Relaxed crystal structures

LiVO(PO4) (Cmme), relaxed in r2SCAN:
{"group": "Cmme", "cell": {"a": 8.766, "b": 8.993, "c": 4.428}, "sites": [["Li", "4d", 0, 0, 0.5], ["P", "4a", 0.25, 0, 0], ["V", "4g", 0, 0.25, 0.0825], ["O", "4g", 0, 0.25, 0.721], ["O", "16o", 0.1488, 0.0963, 0.2054]]}

Li2GeVO5 (P4/nmm), relaxed in PBEsol:
{"group": "P4/nmm", "origin": 2, "cell": {"a": 6.495, "c": 4.521}, "sites": [["Li", "4e", 0, 0, 0.5], ["Ge", "2a", 0.75, 0.25, 0], ["V", "2c", 0.25, 0.25, 0.0955], ["O", "2c", 0.25, 0.25, 0.7342], ["O", "8i", 0.25, 0.5346, 0.236]]}

LiSrVO4 (Fdd2), relaxed in r2SCAN:
{"group": "Fdd2", "cell": {"a": 6.163, "b": 12.516, "c": 9.378}, "sites": [["V", "8a", 0, 0, 0], ["Sr", "8a", 0, 0, 0.3663], ["Li", "8a", 0, 0, 0.7068], ["O", "16b", 0.1212, 0.0887, 0.8889], ["O", "16b", 0.199, 0.9444, 0.1053]]}

LiSrVO4 (C2/m), relaxed in r2SCAN:
{"group": "C2/m", "cell": {"a": 9.698, "b": 5.525, "c": 7.901, "beta": 121.63}, "sites": [["Li", "4i", 0.1806, 1, 0.1478], ["Sr", "4i", 0.4222, 1, 0.6562], ["V", "4i", 0.1639, 1, 0.7822], ["O", "4i", 0.0057, 1, 0.2041], ["O", "4i", 0.3298, 1, 0.0131], ["O", "8j", 0.1771, 0.2479, 0.6588]]}

LiBaVO4 (C2/m), relaxed in r2SCAN:
{"group": "C2/m", "cell": {"a": 9.948, "b": 5.676, "c": 8.199, "beta": 120.81}, "sites": [["Li", "4i", 0.1895, 0, 0.1557], ["Ba", "4i", 0.422, 0, 0.661], ["V", "4i", 0.1587, 0, 0.7863], ["O", "4i", 0.0112, 0, 0.2084], ["O", "4i", 0.3154, 0, 0.0084], ["O", "8j", 0.1739, 0.2436, 0.6703]]}

LiPbVO4 (Fdd2), relaxed in r2SCAN:
{"group": "Fdd2", "cell": {"a": 6.131, "b": 12.6, "c": 9.723}, "sites": [["V", "8a", 0, 0, 0], ["Pb", "8a", 0, 0, 0.3312], ["Li", "8a", 0, 0, 0.6883], ["O", "16b", 0.1189, 0.0904, 0.8962], ["O", "16b", 0.1928, 0.9442, 0.1101]]}

LiHgVO4 (P1), relaxed in r2SCAN:
{"group": "P1", "cell": {"a": 5.332, "b": 5.279, "c": 8.356, "alpha": 77.67, "beta": 86.75, "gamma": 60.3}, "sites": [["Li", "1a", 0, 0, 0], ["Li", "1a", 0.2831, 0.3517, 0.5084], ["Hg", "1a", 0.6278, 0.676, 0.8126], ["Hg", "1a", 0.6173, 0.6643, 0.2947], ["V", "1a", 0.3399, 0.3216, 0.1054], ["V", "1a", 0.9645, 0.0234, 0.6037], ["O", "1a", 0.0128, 0.6164, 0.0481], ["O", "1a", 0.0968, 1.0288, 0.7789], ["O", "1a", 0.2181, 0.7301, 0.5347], ["O", "1a", 0.3279, -0.0105, 0.1101], ["O", "1a", 0.4344, 0.3112, 0.2942], ["O", "1a", 0.6454, 0.0016, 0.6386], ["O", "1a", 0.6084, 0.34, 0.9772], ["O", "1a", 0.9141, 0.3583, 0.4747]]}

LiCaVO4 (P1), relaxed in r2SCAN:
{"group": "P1", "cell": {"a": 4.818, "b": 5.017, "c": 7.914, "alpha": 88.77, "beta": 88.46, "gamma": 64.26}, "sites": [["Li", "1a", 0, 0, 0], ["Li", "1a", 0.2933, 0.4342, 0.5044], ["Ca", "1a", 0.653, 0.7432, 0.8281], ["Ca", "1a", 0.6497, 0.7713, 0.3293], ["V", "1a", 0.3583, 0.338, 0.0911], ["V", "1a", 0.942, 0.0674, 0.5883], ["O", "1a", -0.0074, 0.6245, 0.0777], ["O", "1a", 0.1185, 0.8809, 0.767], ["O", "1a", 0.1408, 0.8537, 0.4231], ["O", "1a", 0.3556, -0.0023, 0.0805], ["O", "1a", 0.5248, 0.3298, 0.2787], ["O", "1a", 0.5902, 0.058, 0.5907], ["O", "1a", 0.6067, 0.3321, 0.9334], ["O", "1a", 0.8943, 0.4302, 0.5707]]}
